Relaxed surfaces of HfN15Y14CaO (P4/mmm)

Miller indices refer to the conventional cell with roughly a = 3.4 Å, c = 38.8 Å. A slab's termination, or an adsorbate's site, needn't be the most stable one. Unless it was free, the lattice is the bulk crystal's, which may come from another functional.

A (001) slab with CaO beyond the crystal's formula (Ca2HfN15O2Y14), relaxed in r2SCAN+D4:
34
Lattice="3.4301 0 0 0 3.4301 0 0 0 54.1768" pbc="T T F"
Ca 0 0 7.685
O 1.715 1.715 7.735
N 0 0 10.093
Y 1.715 1.715 10.082
Y 0 0 12.524
N 1.715 1.715 12.529
N 0 0 14.986
Y 1.715 1.715 14.967
Y 0 0 17.406
N 1.715 1.715 17.44
Y 1.715 1.715 19.842
N 0 0 19.903
Y 0 0 22.27
N 1.715 1.715 22.355
Y 1.715 1.715 24.732
N 0 0 24.901
Hf 0 0 27.088
N 1.715 1.715 27.088
N 0 0 29.276
Y 1.715 1.715 29.445
N 1.715 1.715 31.822
Y 0 0 31.907
N 0 0 34.274
Y 1.715 1.715 34.334
N 1.715 1.715 36.737
Y 0 0 36.771
N 0 0 39.191
Y 1.715 1.715 39.21
N 1.715 1.715 41.648
Y 0 0 41.652
N 0 0 44.083
Y 1.715 1.715 44.095
O 1.715 1.715 46.442
Ca 0 0 46.492

A (001) slab with Ca3HfN13Y14O3 beyond the crystal's formula (Ca6Hf4N58O6Y56), relaxed in r2SCAN+D4:
130
Lattice="3.4301 0 0 0 6.8602 0 0 0 93.0536" pbc="T T F"
Ca 0 0 7.505
Ca 0 3.43 7.597
O 1.715 1.698 7.769
O 1.715 5.163 7.769
Y 1.715 1.803 10.079
N 0 3.43 10.054
Y 1.715 5.057 10.079
N 1.715 1.708 12.461
N 1.715 5.152 12.461
Y 0 0 12.62
Y 0 3.43 12.573
N 0 0 14.949
Y 1.715 1.722 15.019
N 0 3.43 14.958
Y 1.715 5.138 15.019
Y 0 0 17.442
N 1.715 1.714 17.421
Y 0 3.43 17.442
N 1.715 5.146 17.421
N 0 0 19.891
Y 1.715 1.715 19.86
N 0 3.43 19.892
Y 1.715 5.145 19.86
Y 0 0 22.275
N 1.715 1.715 22.348
Y 0 3.43 22.276
N 1.715 5.145 22.348
Y 1.715 1.715 24.73
Y 1.715 5.145 24.73
N 0 0 24.896
N 0 3.43 24.896
Hf 0 0 27.088
N 1.715 1.715 27.087
Hf 0 3.43 27.088
N 1.715 5.145 27.087
N 0 0 29.274
N 0 3.43 29.274
Y 1.715 1.715 29.448
Y 1.715 5.145 29.448
N 1.715 1.715 31.822
N 1.715 5.145 31.822
Y 0 0 31.911
Y 0 3.43 31.911
N 0 0 34.276
Y 1.715 1.715 34.338
N 0 3.43 34.276
Y 1.715 5.145 34.338
N 1.715 1.715 36.739
N 1.715 5.145 36.739
Y 0 0 36.776
Y 0 3.43 36.776
N 0 0 39.193
Y 1.715 1.715 39.216
N 0 3.43 39.193
Y 1.715 5.145 39.216
Y 0 0 41.66
N 1.715 1.715 41.657
Y 0 3.43 41.66
N 1.715 5.145 41.657
N 0 0 44.071
Y 1.715 1.715 44.096
N 0 3.43 44.071
Y 1.715 5.145 44.096
Ca 0 0 46.527
O 1.715 1.715 46.527
Ca 0 3.43 46.527
O 1.715 5.145 46.527
N 0 0 48.982
Y 1.715 1.715 48.958
N 0 3.43 48.982
Y 1.715 5.145 48.958
Y 0 0 51.394
N 1.715 1.715 51.397
Y 0 3.43 51.394
N 1.715 5.145 51.397
Y 1.715 1.715 53.837
Y 1.715 5.145 53.837
N 0 0 53.861
N 0 3.43 53.861
Y 0 0 56.278
N 1.715 1.715 56.314
Y 0 3.43 56.278
N 1.715 5.145 56.314
Y 1.715 1.715 58.715
Y 1.715 5.145 58.715
N 0 0 58.778
N 0 3.43 58.778
Y 0 0 61.143
Y 0 3.43 61.143
N 1.715 1.715 61.231
N 1.715 5.145 61.231
Y 1.715 1.715 63.606
Y 1.715 5.145 63.606
N 0 0 63.78
N 0 3.43 63.78
Hf 0 0 65.966
N 1.715 1.715 65.966
Hf 0 3.43 65.966
N 1.715 5.145 65.966
N 0 0 68.158
N 0 3.43 68.158
Y 1.715 1.715 68.324
Y 1.715 5.145 68.324
N 1.715 1.715 70.706
N 1.715 5.145 70.706
Y 0 0 70.778
Y 0 3.43 70.778
N 0 0 73.163
Y 1.715 1.715 73.193
N 0 3.43 73.162
Y 1.715 5.145 73.193
Y 0 0 75.612
N 1.715 1.714 75.633
Y 0 3.43 75.611
N 1.715 5.146 75.633
Y 1.715 1.722 78.034
Y 1.715 5.138 78.034
N 0 0 78.104
N 0 3.43 78.096
Y 0 0 80.433
Y 0 3.43 80.481
N 1.715 1.708 80.593
N 1.715 5.152 80.593
Y 1.715 1.803 82.974
N 0 3.43 83
Y 1.715 5.057 82.974
O 1.715 1.698 85.285
O 1.715 5.163 85.285
Ca 0 0 85.549
Ca 0 3.43 85.457
